Relaxed structures from a DFT study of Ti on Al's site in AlN (P63mc)

They can include metastable forms and reference structures, such as a clean host or a free molecule. Learned potentials proposed many of the starting structures, and made any amorphous part.

A periodic cell (Al149N150Ti, charge +1), relaxed in HSE06:
300
Lattice="15.5237 0 0 -7.7618 13.4439 0 0 0 14.9044" pbc="T T T"
Al 0.008 1.798 -0.001
Al 6.2 1.798 -0.001
Al 9.283 1.823 0.006
Al 12.449 1.823 0.006
Al -1.548 4.488 -0.001
Al 7.757 4.488 -0.001
Al 10.866 4.489 0
Al -0.004 7.163 -0.001
Al 3.104 7.16 -0.001
Al 6.212 7.163 -0.001
Al 1.541 9.818 0.006
Al 4.667 9.818 0.006
Al -1.56 9.855 0
Al 7.768 9.855 0
Al -6.202 12.549 -0.001
Al -3.113 12.549 -0.001
Al -0.042 12.559 0.006
Al 6.25 12.559 0.006
N -0.001 1.792 1.896
N 3.104 1.793 1.896
N 6.21 1.792 1.896
N 9.313 1.794 1.896
N 12.419 1.794 1.896
N -1.553 4.482 1.896
N 1.552 4.482 1.896
N 4.656 4.482 1.896
N 7.761 4.482 1.896
N 10.866 4.481 1.897
N -3.105 7.17 1.896
N 0 7.17 1.896
N 3.104 7.171 1.896
N 6.208 7.17 1.896
N 9.313 7.17 1.896
N -4.658 9.86 1.896
N -1.552 9.86 1.897
N 1.552 9.858 1.896
N 4.657 9.858 1.896
N 7.76 9.86 1.897
N -6.21 12.548 1.896
N -3.106 12.548 1.896
N -0.002 12.548 1.896
N 3.104 12.548 1.877
N 6.21 12.548 1.896
Al 1.554 0.897 2.485
Al 4.654 0.897 2.485
Al 7.755 0.9 2.491
Al 10.866 0.927 2.497
Al 13.976 0.9 2.491
Al 0.001 3.587 2.485
Al 3.104 3.585 2.484
Al 6.207 3.587 2.485
Al 9.312 3.594 2.488
Al 12.42 3.594 2.488
Al -1.554 6.275 2.485
Al 1.551 6.272 2.485
Al 4.657 6.272 2.485
Al 7.762 6.275 2.485
Al 10.866 6.276 2.484
Al -3.107 8.962 2.484
Al -0.007 8.957 2.488
Al 3.104 8.956 2.491
Al 6.215 8.957 2.488
Al 9.315 8.962 2.484
Al -1.561 11.649 2.488
Al 1.525 11.636 2.497
Al 4.683 11.636 2.497
Al 7.77 11.649 2.488
Al -4.658 11.651 2.485
N 1.551 0.896 4.381
N 4.657 0.896 4.381
N 7.763 0.896 4.384
N 10.866 0.893 4.381
N 13.969 0.896 4.384
N -0.001 3.585 4.381
N 3.104 3.585 4.38
N 6.209 3.585 4.381
N 9.314 3.583 4.383
N 12.418 3.583 4.383
N -1.553 6.274 4.381
N 1.552 6.275 4.381
N 4.656 6.275 4.381
N 7.761 6.274 4.381
N 10.866 6.274 4.381
N -3.105 8.963 4.381
N 0.001 8.964 4.383
N 3.104 8.964 4.384
N 6.207 8.964 4.383
N 9.313 8.963 4.381
N -4.658 11.652 4.381
N -1.551 11.652 4.383
N 1.555 11.653 4.381
N 4.653 11.653 4.381
N 7.759 11.652 4.383
Al 0.002 1.794 4.97
Al 3.104 1.793 4.968
Al 6.206 1.794 4.97
Al 9.311 1.795 4.975
Al 12.421 1.795 4.975
Al -1.552 4.482 4.969
Al 1.552 4.481 4.968
Al 4.656 4.481 4.968
Al 7.76 4.482 4.969
Al 10.866 4.483 4.97
Al -3.106 7.171 4.968
Al -0.001 7.169 4.969
Al 3.104 7.168 4.97
Al 6.209 7.169 4.969
Al 9.314 7.17 4.968
Al -4.658 9.859 4.968
Al -1.555 9.858 4.97
Al 1.551 9.856 4.975
Al 4.657 9.856 4.975
Al 7.763 9.858 4.97
Al -6.209 12.549 4.969
Al -3.107 12.549 4.969
Al -0.003 12.549 4.975
Al 3.104 12.548 4.98
Al 6.212 12.549 4.975
N -0.001 1.793 6.866
N 3.104 1.793 6.865
N 6.209 1.793 6.866
N 9.315 1.792 6.871
N 12.417 1.792 6.871
N -1.553 4.481 6.866
N 1.552 4.482 6.865
N 4.656 4.482 6.865
N 7.761 4.481 6.866
N 10.866 4.481 6.866
N -3.105 7.17 6.865
N 0 7.171 6.866
N 3.104 7.171 6.866
N 6.208 7.171 6.866
N 9.314 7.17 6.865
N -4.658 9.859 6.865
N -1.553 9.859 6.866
N 1.552 9.861 6.871
N 4.656 9.861 6.871
N 7.761 9.859 6.866
N -6.211 12.548 6.866
N -3.105 12.548 6.866
N 0.001 12.547 6.871
N 3.104 12.548 6.874
N 6.207 12.547 6.871
Al 1.553 0.897 7.451
Al 4.655 0.897 7.451
Al 7.759 0.898 7.453
Al 10.866 0.898 7.46
Al 13.973 0.898 7.453
Al 0 3.586 7.451
Al 3.104 3.585 7.451
Al 6.208 3.586 7.451
Al 9.313 3.588 7.452
Al 12.419 3.588 7.452
Al -1.554 6.274 7.451
Al 1.551 6.273 7.451
Al 4.657 6.273 7.451
Al 7.762 6.274 7.451
Al 10.866 6.275 7.451
Al -3.106 8.962 7.451
Al -0.003 8.961 7.452
Al 3.104 8.96 7.453
Al 6.211 8.961 7.452
Al 9.315 8.962 7.451
Al -4.658 11.651 7.451
Al -1.556 11.651 7.452
Al 1.551 11.651 7.46
Al 4.658 11.651 7.46
Al 7.764 11.651 7.452
N 1.552 0.897 9.349
N 4.656 0.897 9.349
N 0 3.586 9.349
N 3.104 3.585 9.349
N 6.209 3.586 9.349
N -1.553 6.274 9.349
N 1.552 6.274 9.349
N 4.657 6.274 9.349
N 7.762 6.274 9.348
N 10.866 6.275 9.349
N -3.106 8.963 9.349
N 9.314 8.963 9.349
N -4.658 11.651 9.348
N 7.76 0.897 9.352
N 10.866 0.896 9.363
N 13.972 0.897 9.352
N 9.313 3.587 9.35
N 12.418 3.587 9.35
N -0.002 8.962 9.35
N 3.104 8.961 9.352
N 6.21 8.962 9.35
N -1.554 11.651 9.35
N 1.552 11.652 9.363
N 4.656 11.652 9.363
N 7.762 11.651 9.35
Al 0.003 1.795 9.934
Al 3.104 1.794 9.934
Al 6.205 1.795 9.934
Al 9.308 1.798 9.931
Al 12.424 1.798 9.931
Al -1.551 4.483 9.933
Al 1.552 4.481 9.934
Al 4.656 4.481 9.934
Al 7.759 4.483 9.933
Al 10.866 4.484 9.933
Al -3.106 7.171 9.933
Al -0.001 7.168 9.933
Al 3.104 7.166 9.934
Al 6.209 7.168 9.933
Al 9.314 7.171 9.933
Al -4.658 9.859 9.933
Al -1.555 9.858 9.933
Al 1.55 9.852 9.931
Al 4.658 9.852 9.931
Al 7.764 9.858 9.933
Al -6.208 12.549 9.933
Al -3.108 12.549 9.933
Al 3.104 12.548 9.936
Al -0.008 12.55 9.931
Al 6.216 12.55 9.931
N 0.001 1.794 11.833
N 3.104 1.793 11.832
N 6.207 1.794 11.833
N 9.309 1.796 11.834
N 12.423 1.796 11.834
N -1.552 4.482 11.832
N 1.552 4.481 11.832
N 4.656 4.481 11.832
N 7.76 4.482 11.832
N 10.866 4.482 11.833
N -3.105 7.17 11.832
N -0.001 7.169 11.832
N 3.104 7.169 11.833
N 6.209 7.169 11.832
N 9.313 7.17 11.832
N -4.658 9.859 11.832
N -1.553 9.859 11.833
N 1.551 9.854 11.834
N 4.657 9.854 11.834
N 7.762 9.859 11.833
N -6.209 12.549 11.832
N -3.107 12.549 11.832
N -0.006 12.55 11.834
N 6.214 12.55 11.834
N 3.104 12.548 11.862
Al 1.554 0.897 12.417
Al 4.654 0.897 12.417
Al 7.754 0.901 12.414
Al 10.866 0.917 12.378
Al 13.977 0.9 12.414
Al 0.001 3.587 12.417
Al 3.104 3.585 12.417
Al 6.207 3.587 12.417
Al 9.311 3.594 12.415
Al 12.421 3.594 12.415
Al -1.554 6.275 12.416
Al 1.551 6.272 12.417
Al 4.657 6.272 12.417
Al 7.762 6.275 12.416
Al 10.866 6.277 12.417
Al -3.108 8.962 12.417
Al -0.007 8.956 12.415
Al 3.104 8.955 12.414
Al 6.216 8.956 12.415
Al 9.316 8.962 12.417
Al -1.562 11.649 12.415
Al 1.534 11.641 12.378
Al 4.675 11.641 12.378
Al 7.77 11.649 12.415
Al -4.658 11.651 12.416
N 1.552 0.896 14.316
N 4.656 0.896 14.316
N 7.761 0.897 14.317
N 10.866 0.928 14.309
N 13.971 0.897 14.317
N -0.001 3.586 14.316
N 3.104 3.585 14.316
N 6.209 3.586 14.316
N 9.312 3.593 14.315
N 12.42 3.593 14.315
N -1.555 6.275 14.315
N 1.551 6.274 14.316
N 4.657 6.274 14.316
N 7.763 6.275 14.315
N 10.866 6.276 14.316
N -3.107 8.962 14.316
N -0.007 8.958 14.315
N 3.104 8.962 14.317
N 6.215 8.958 14.315
N 9.315 8.962 14.316
N -4.658 11.65 14.315
N -1.56 11.649 14.315
N 1.525 11.636 14.309
N 4.683 11.636 14.309
N 7.769 11.649 14.315
Al 3.104 1.794 14.903
Al 1.553 4.481 14.903
Al 4.655 4.481 14.903
Al -3.106 7.171 14.903
Al 9.315 7.171 14.903
Al -4.658 9.858 14.903
Ti 3.104 12.548 14.862

A periodic cell (Al149N150Ti, net moment 1 μB), relaxed in HSE06:
300
Lattice="15.5237 0 0 -7.7618 13.4439 0 0 0 14.9044" pbc="T T T"
Al -0.002 1.792 -0.001
Al 3.104 1.796 0.003
Al 9.314 1.792 -0.001
Al 12.418 1.792 -0.001
Al -1.555 4.482 0
Al 1.554 4.48 0.004
Al 4.654 4.48 0.003
Al 10.865 4.482 -0.001
Al -3.107 7.171 0
Al -0.003 7.172 0
Al 3.104 7.172 -0.001
Al 9.314 7.17 -0.001
Al -4.658 9.859 -0.001
Al -1.554 9.859 -0.001
Al 1.552 9.859 -0.001
Al 4.657 9.859 -0.001
Al 0 12.547 -0.001
Al 3.104 12.547 0
Al 6.209 12.547 -0.001
N -0.003 1.791 1.895
N 3.105 1.796 1.908
N 6.213 1.79 1.891
N 9.315 1.792 1.896
N 12.418 1.792 1.897
N -1.556 4.483 1.897
N 1.554 4.48 1.909
N 4.654 4.479 1.908
N 7.764 4.483 1.893
N 10.866 4.482 1.896
N -3.106 7.171 1.898
N -0.003 7.171 1.897
N 3.104 7.173 1.895
N 6.211 7.171 1.894
N 9.314 7.17 1.897
N -4.658 9.858 1.897
N -1.553 9.858 1.896
N 1.552 9.859 1.897
N 4.657 9.859 1.897
N 7.762 9.858 1.895
N -6.21 12.545 1.895
N -3.105 12.544 1.893
N 0.001 12.547 1.896
N 3.105 12.547 1.897
N 6.209 12.547 1.897
Al 1.547 0.893 2.477
Al 4.663 0.892 2.475
Al 7.764 0.895 2.483
Al 10.867 0.896 2.483
Al 13.969 0.895 2.484
Al -0.006 3.583 2.478
Al 3.104 3.585 2.505
Al 6.216 3.581 2.475
Al 9.315 3.584 2.481
Al 12.417 3.585 2.482
Al -1.554 6.275 2.484
Al 1.551 6.28 2.478
Al 4.657 6.28 2.476
Al 7.762 6.274 2.482
Al 10.866 6.274 2.483
Al -3.105 8.963 2.483
Al -0.001 8.964 2.482
Al 3.104 8.964 2.484
Al 6.21 8.963 2.481
Al 9.314 8.963 2.483
Al -4.657 11.651 2.482
Al -1.552 11.65 2.481
Al 1.553 11.651 2.483
Al 4.657 11.651 2.483
Al 7.761 11.65 2.481
N 1.542 0.888 4.37
N 4.67 0.887 4.367
N 7.766 0.894 4.381
N 10.868 0.895 4.381
N 13.97 0.895 4.382
N -0.012 3.582 4.374
N 3.103 3.586 4.436
N 6.224 3.578 4.367
N 9.318 3.583 4.378
N 12.415 3.583 4.379
N -1.554 6.275 4.382
N 1.549 6.286 4.374
N 4.659 6.286 4.37
N 7.762 6.273 4.381
N 10.866 6.273 4.381
N -3.105 8.963 4.381
N -0.001 8.966 4.379
N 3.105 8.964 4.382
N 6.21 8.965 4.378
N 9.314 8.962 4.381
N -1.549 11.649 4.378
N 7.759 11.649 4.378
N -4.656 11.651 4.381
N 1.554 11.651 4.381
N 4.657 11.651 4.381
Al 3.107 1.754 4.948
Al 4.691 4.498 4.948
Al -0.001 1.791 4.966
Al 6.213 1.79 4.965
Al 9.316 1.791 4.967
Al 12.418 1.792 4.968
Al -1.562 4.482 4.967
Al 1.52 4.5 4.95
Al 7.769 4.48 4.966
Al 10.866 4.481 4.967
Al -3.107 7.171 4.968
Al -0.006 7.178 4.967
Al 3.105 7.171 4.966
Al 6.213 7.175 4.966
Al 9.314 7.17 4.968
Al -4.658 9.858 4.968
Al -1.553 9.859 4.967
Al 1.552 9.859 4.968
Al 4.658 9.859 4.967
Al 7.762 9.859 4.967
Al -6.213 12.541 4.966
Al -3.1 12.541 4.966
Al 0.002 12.546 4.967
Al 3.105 12.547 4.967
Al 6.209 12.546 4.967
N 3.122 1.671 6.827
N 1.437 4.548 6.846
N 4.77 4.527 6.826
N 0.004 1.793 6.867
N 6.215 1.789 6.866
N 9.318 1.79 6.866
N 12.419 1.792 6.867
N -1.581 4.485 6.865
N 7.789 4.482 6.863
N 10.866 4.482 6.865
N -3.11 7.173 6.866
N -0.018 7.193 6.865
N 3.105 7.166 6.867
N 6.223 7.187 6.863
N 9.316 7.172 6.865
N -4.658 9.856 6.865
N -1.554 9.858 6.865
N 1.553 9.859 6.867
N 4.658 9.859 6.866
N 7.762 9.858 6.864
N -6.218 12.527 6.863
N -3.092 12.523 6.864
N 0.004 12.545 6.866
N 3.106 12.547 6.865
N 6.209 12.546 6.866
Ti 3.078 3.6 7.345
Al 7.766 6.274 7.45
Al -4.656 11.647 7.45
Al 1.549 0.868 7.452
Al 4.676 0.862 7.457
Al 7.767 0.893 7.452
Al 10.868 0.893 7.452
Al 13.971 0.894 7.452
Al -0.047 3.586 7.46
Al 6.248 3.585 7.457
Al 9.324 3.583 7.454
Al 12.407 3.584 7.455
Al -1.56 6.278 7.452
Al 1.528 6.314 7.46
Al 4.679 6.29 7.452
Al 10.865 6.274 7.452
Al -3.106 8.963 7.452
Al -0.005 8.974 7.455
Al 3.106 8.964 7.452
Al 6.213 8.969 7.453
Al 9.314 8.962 7.451
Al -1.545 11.643 7.454
Al 7.758 11.645 7.453
Al 1.555 11.651 7.452
Al 4.657 11.651 7.452
N 1.549 0.893 9.348
N 4.658 6.278 9.348
N 7.761 6.273 9.349
N 9.313 8.963 9.35
N -4.657 11.652 9.35
N 4.657 11.651 9.35
N 4.658 0.895 9.354
N 7.762 0.896 9.351
N 10.867 0.895 9.35
N 13.971 0.896 9.35
N -0.012 3.587 9.355
N 3.09 3.593 9.402
N 6.211 3.585 9.353
N 9.314 3.584 9.353
N 12.414 3.584 9.353
N -1.556 6.275 9.351
N 1.545 6.282 9.355
N 10.865 6.274 9.35
N -3.106 8.964 9.35
N -0.002 8.967 9.353
N 3.104 8.963 9.35
N 6.209 8.964 9.352
N -1.551 11.651 9.353
N 1.553 11.651 9.35
N 7.76 11.65 9.352
Al -0.001 1.793 9.938
Al 3.099 1.794 9.937
Al 6.209 1.793 9.939
Al 9.314 1.792 9.937
Al 12.418 1.792 9.937
Al -1.561 4.484 9.942
Al 4.652 4.485 9.937
Al 7.762 4.482 9.939
Al 10.864 4.482 9.939
Al -3.108 7.172 9.937
Al -0.006 7.175 9.942
Al 3.104 7.17 9.938
Al 6.21 7.171 9.937
Al 9.313 7.17 9.935
Al -4.658 9.859 9.935
Al -1.555 9.86 9.939
Al 1.552 9.859 9.937
Al 4.657 9.859 9.936
Al 7.762 9.859 9.938
Al -6.21 12.546 9.938
Al -3.105 12.547 9.939
Al 0.001 12.547 9.937
Al 3.105 12.547 9.937
Al 6.209 12.547 9.936
Al 1.541 4.488 9.95
N 0 1.793 11.837
N 3.104 1.787 11.84
N 6.209 1.793 11.837
N 9.314 1.792 11.834
N 12.418 1.792 11.835
N -1.556 4.482 11.839
N 1.543 4.486 11.846
N 4.661 4.484 11.839
N 7.762 4.482 11.836
N 10.865 4.482 11.836
N -3.107 7.171 11.834
N -0.003 7.172 11.839
N 3.104 7.169 11.837
N 6.209 7.171 11.835
N 9.313 7.171 11.833
N -4.658 9.859 11.833
N -1.554 9.859 11.836
N 1.552 9.859 11.835
N 4.656 9.859 11.834
N 7.761 9.859 11.835
N -6.211 12.547 11.835
N -3.105 12.547 11.836
N 0 12.547 11.834
N 3.104 12.547 11.834
N 6.208 12.548 11.834
Al 1.552 0.896 12.424
Al 4.655 0.896 12.422
Al 7.762 0.896 12.42
Al 10.866 0.896 12.42
Al 13.97 0.896 12.42
Al -0.004 3.586 12.426
Al 3.103 3.586 12.412
Al 6.209 3.586 12.422
Al 9.314 3.584 12.42
Al 12.416 3.585 12.422
Al -1.556 6.275 12.423
Al 1.549 6.276 12.426
Al 4.657 6.273 12.424
Al 7.761 6.274 12.42
Al 10.865 6.275 12.42
Al -3.107 8.963 12.42
Al -0.001 8.965 12.422
Al 3.104 8.963 12.42
Al 6.209 8.963 12.42
Al 9.314 8.963 12.42
Al -4.658 11.651 12.42
Al -1.552 11.652 12.42
Al 1.552 11.652 12.42
Al 4.656 11.651 12.42
Al 7.761 11.651 12.42
N 1.552 0.896 14.323
N 4.656 0.896 14.322
N 7.763 0.895 14.316
N 10.866 0.896 14.318
N 13.97 0.896 14.317
N -0.002 3.586 14.324
N 3.103 3.585 14.317
N 6.208 3.586 14.322
N 9.314 3.584 14.317
N 12.417 3.584 14.319
N -1.555 6.275 14.319
N 1.551 6.274 14.324
N 4.656 6.273 14.323
N 7.762 6.275 14.317
N 10.866 6.274 14.318
N -3.106 8.963 14.318
N -0.001 8.964 14.319
N 3.104 8.964 14.317
N 6.209 8.963 14.317
N 9.314 8.963 14.317
N -4.658 11.65 14.317
N -1.552 11.651 14.318
N 1.552 11.651 14.318
N 4.657 11.651 14.318
N 7.761 11.651 14.317
Al 6.211 1.791 14.901
Al 7.763 4.482 14.902
Al 6.21 7.171 14.902
Al 7.761 9.859 14.903
Al -6.21 12.546 14.902
Al -3.105 12.546 14.902

A periodic cell (Al149N150Ti, charge -1, net moment 2 μB), relaxed in HSE06:
300
Lattice="15.5237 0 0 -7.7618 13.4439 0 0 0 14.9044" pbc="T T T"
Al -0.001 1.794 0.003
Al 3.105 1.793 0.001
Al 6.209 1.792 0.001
Al 9.314 1.792 0.001
Al 12.417 1.793 0.001
Al -1.557 4.48 0.003
Al 1.556 4.48 0.003
Al 4.656 4.482 0.001
Al 7.761 4.481 0
Al 10.867 4.482 0.001
Al -0.001 7.124 0.003
Al -3.101 7.173 0
Al 3.1 7.173 0
Al 6.208 7.171 0.001
Al 9.314 7.171 0.001
Al -4.661 9.856 0.003
Al -1.593 9.882 0.002
Al 1.592 9.882 0.002
Al 4.66 9.856 0.003
Al 7.761 9.858 0.001
Al -6.209 12.547 0.003
Al -0.001 12.543 0
Al 6.208 12.547 0.003
Al -3.105 12.553 0.003
Al 3.103 12.553 0.003
N -0.001 6.941 1.843
N -1.752 9.974 1.843
N 1.751 9.974 1.843
N -0.001 1.787 1.899
N 3.104 1.793 1.898
N 6.21 1.797 1.9
N 9.313 1.797 1.9
N 12.419 1.793 1.898
N -1.575 4.44 1.897
N 1.574 4.441 1.897
N 4.661 4.48 1.9
N 7.761 4.481 1.899
N 10.862 4.48 1.9
N -3.107 7.169 1.9
N 3.106 7.169 1.9
N 6.212 7.167 1.9
N 9.31 7.167 1.9
N -4.704 9.86 1.897
N 4.703 9.86 1.897
N 7.761 9.859 1.898
N -0.001 12.55 1.9
N -6.215 12.55 1.899
N -3.13 12.588 1.897
N 3.128 12.588 1.897
N 6.213 12.55 1.899
Ti -0.001 8.963 2.271
Al 1.552 0.897 2.484
Al 4.652 0.91 2.489
Al 7.761 0.895 2.485
Al 10.871 0.91 2.489
Al 13.97 0.897 2.484
Al -0.001 3.584 2.48
Al 3.113 3.574 2.489
Al 6.211 3.587 2.486
Al 9.311 3.587 2.486
Al 12.409 3.574 2.489
Al -1.56 6.233 2.489
Al 1.559 6.233 2.489
Al 4.655 6.275 2.485
Al 7.761 6.271 2.486
Al 10.867 6.275 2.485
Al -3.145 8.977 2.489
Al 3.143 8.977 2.489
Al 6.223 8.96 2.489
Al 9.3 8.96 2.489
Al -4.659 11.652 2.48
Al -1.585 11.678 2.489
Al 1.584 11.678 2.489
Al 4.658 11.652 2.48
Al 7.761 11.651 2.484
N 1.552 0.897 4.384
N 4.655 0.902 4.388
N 7.761 0.899 4.385
N 10.867 0.902 4.388
N 13.97 0.897 4.384
N -0.001 3.583 4.383
N 3.108 3.582 4.388
N 6.21 3.586 4.385
N 9.312 3.586 4.385
N 12.414 3.582 4.388
N -1.56 6.263 4.389
N 1.559 6.263 4.389
N 4.659 6.273 4.385
N 7.761 6.272 4.385
N 10.864 6.273 4.385
N -3.119 8.962 4.389
N 3.117 8.962 4.389
N 6.214 8.961 4.388
N 9.308 8.961 4.388
N -4.66 11.653 4.383
N -1.559 11.663 4.389
N 1.558 11.664 4.389
N 4.659 11.653 4.383
N 7.761 11.651 4.384
N -0.001 8.963 4.484
Al -0.001 1.793 4.967
Al 3.104 1.792 4.973
Al 6.21 1.793 4.969
Al 9.313 1.793 4.969
Al 12.419 1.792 4.973
Al -1.553 4.48 4.971
Al 1.552 4.48 4.971
Al 4.657 4.482 4.969
Al 7.761 4.481 4.97
Al 10.866 4.482 4.969
Al -3.101 7.173 4.967
Al -0.001 7.184 4.955
Al 3.1 7.173 4.967
Al 6.208 7.17 4.969
Al 9.314 7.17 4.969
Al -4.659 9.859 4.971
Al -1.541 9.852 4.955
Al 1.54 9.852 4.955
Al 4.658 9.859 4.971
Al 7.761 9.859 4.973
Al -6.21 12.548 4.967
Al -3.106 12.549 4.971
Al -0.001 12.543 4.967
Al 3.105 12.549 4.971
Al 6.209 12.548 4.967
N -0.001 1.791 6.866
N 3.103 1.792 6.87
N 6.209 1.794 6.868
N 9.314 1.794 6.868
N 12.419 1.792 6.87
N -1.555 4.476 6.87
N 1.553 4.476 6.87
N 4.658 4.481 6.868
N 7.761 4.481 6.868
N 10.865 4.481 6.868
N -3.107 7.169 6.87
N -0.001 7.153 6.873
N 3.106 7.169 6.87
N 6.21 7.169 6.868
N 9.312 7.169 6.868
N -4.664 9.861 6.87
N -1.568 9.868 6.873
N 1.567 9.868 6.873
N 4.662 9.861 6.87
N 7.761 9.86 6.87
N -6.212 12.549 6.866
N -0.001 12.549 6.87
N 6.21 12.549 6.866
N -3.11 12.552 6.87
N 3.108 12.552 6.87
Al -0.001 8.963 7.412
Al 1.551 0.896 7.453
Al 4.656 0.897 7.452
Al 7.761 0.895 7.45
Al 10.866 0.897 7.452
Al 13.971 0.896 7.453
Al -0.001 3.584 7.451
Al 3.105 3.585 7.452
Al 6.209 3.585 7.453
Al 9.313 3.585 7.453
Al 12.418 3.585 7.452
Al -1.55 6.273 7.45
Al 1.549 6.273 7.45
Al 4.656 6.274 7.45
Al 7.761 6.274 7.453
Al 10.867 6.274 7.45
Al -3.105 8.966 7.45
Al 3.104 8.966 7.45
Al 6.21 8.962 7.452
Al 9.313 8.962 7.452
Al -1.555 11.65 7.45
Al 1.554 11.65 7.45
Al -4.659 11.652 7.451
Al 4.658 11.652 7.451
Al 7.761 11.652 7.452
N 4.657 0.898 9.35
N 7.761 0.9 9.348
N 10.866 0.898 9.35
N -0.001 3.583 9.348
N 3.106 3.584 9.35
N 12.417 3.584 9.35
N 4.659 6.272 9.348
N 10.863 6.272 9.348
N -0.001 8.963 9.332
N 6.21 8.962 9.35
N 9.312 8.962 9.35
N -4.66 11.653 9.348
N 4.659 11.653 9.348
N 1.551 0.896 9.351
N 13.971 0.896 9.351
N 6.21 3.586 9.351
N 9.313 3.586 9.351
N -1.554 6.272 9.352
N 1.553 6.272 9.352
N 7.761 6.273 9.351
N -3.107 8.963 9.352
N 3.106 8.963 9.352
N -1.554 11.653 9.352
N 1.553 11.653 9.352
N 7.761 11.652 9.351
Al -0.001 1.793 9.938
Al 3.104 1.793 9.936
Al 6.209 1.793 9.936
Al 9.313 1.793 9.936
Al 12.418 1.793 9.936
Al -1.553 4.481 9.933
Al 1.551 4.481 9.933
Al 4.657 4.482 9.936
Al 7.761 4.481 9.937
Al 10.866 4.482 9.936
Al -3.107 7.17 9.93
Al -0.001 7.178 9.931
Al 3.105 7.17 9.93
Al 6.209 7.17 9.936
Al 9.314 7.17 9.936
Al -4.658 9.86 9.933
Al -1.546 9.855 9.931
Al 1.545 9.855 9.931
Al 4.657 9.86 9.933
Al 7.761 9.859 9.936
Al -6.21 12.548 9.938
Al -3.106 12.548 9.933
Al -0.001 12.549 9.93
Al 3.105 12.548 9.933
Al 6.209 12.548 9.938
N -0.001 1.792 11.835
N 3.103 1.792 11.832
N 6.209 1.794 11.833
N 9.313 1.794 11.833
N 12.419 1.792 11.832
N -1.553 4.477 11.828
N 1.551 4.477 11.828
N 4.657 4.481 11.833
N 7.761 4.481 11.835
N 10.865 4.481 11.833
N -3.11 7.168 11.822
N -0.001 7.176 11.837
N 3.109 7.168 11.822
N 6.209 7.17 11.833
N 9.313 7.17 11.833
N -4.661 9.861 11.828
N -1.548 9.856 11.837
N 1.546 9.856 11.837
N 4.66 9.861 11.828
N 7.761 9.86 11.832
N -6.211 12.548 11.835
N -3.109 12.55 11.828
N 3.108 12.55 11.828
N 6.209 12.548 11.835
N -0.001 12.553 11.822
Al 1.552 0.897 12.422
Al 4.656 0.896 12.419
Al 7.761 0.895 12.422
Al 10.866 0.896 12.419
Al 13.97 0.897 12.422
Al -0.001 3.587 12.421
Al 3.104 3.585 12.419
Al 6.208 3.585 12.422
Al 9.314 3.585 12.422
Al 12.419 3.585 12.419
Al -1.557 6.273 12.41
Al 1.556 6.273 12.41
Al 4.656 6.275 12.422
Al 7.761 6.274 12.422
Al 10.867 6.275 12.422
Al -3.109 8.96 12.41
Al 3.107 8.96 12.41
Al 6.209 8.963 12.419
Al 9.314 8.963 12.419
Al -4.657 11.651 12.421
Al -1.552 11.656 12.41
Al 1.551 11.656 12.41
Al 4.655 11.651 12.421
Al 7.761 11.651 12.422
Al -0.001 8.963 12.457
N 1.552 0.897 14.319
N 4.656 0.901 14.314
N 7.761 0.899 14.319
N 10.867 0.901 14.314
N 13.971 0.897 14.319
N -0.001 3.585 14.319
N 3.108 3.582 14.314
N 6.21 3.586 14.318
N 9.313 3.586 14.318
N 12.414 3.582 14.314
N -1.569 6.263 14.295
N 1.568 6.263 14.295
N 4.659 6.273 14.319
N 7.761 6.273 14.318
N 10.864 6.273 14.319
N -3.123 8.955 14.295
N 3.122 8.955 14.295
N 6.213 8.961 14.314
N 9.309 8.961 14.314
N -4.658 11.652 14.318
N -1.555 11.671 14.295
N 1.554 11.671 14.295
N 4.657 11.652 14.318
N 7.761 11.651 14.319
N -0.001 8.963 14.383
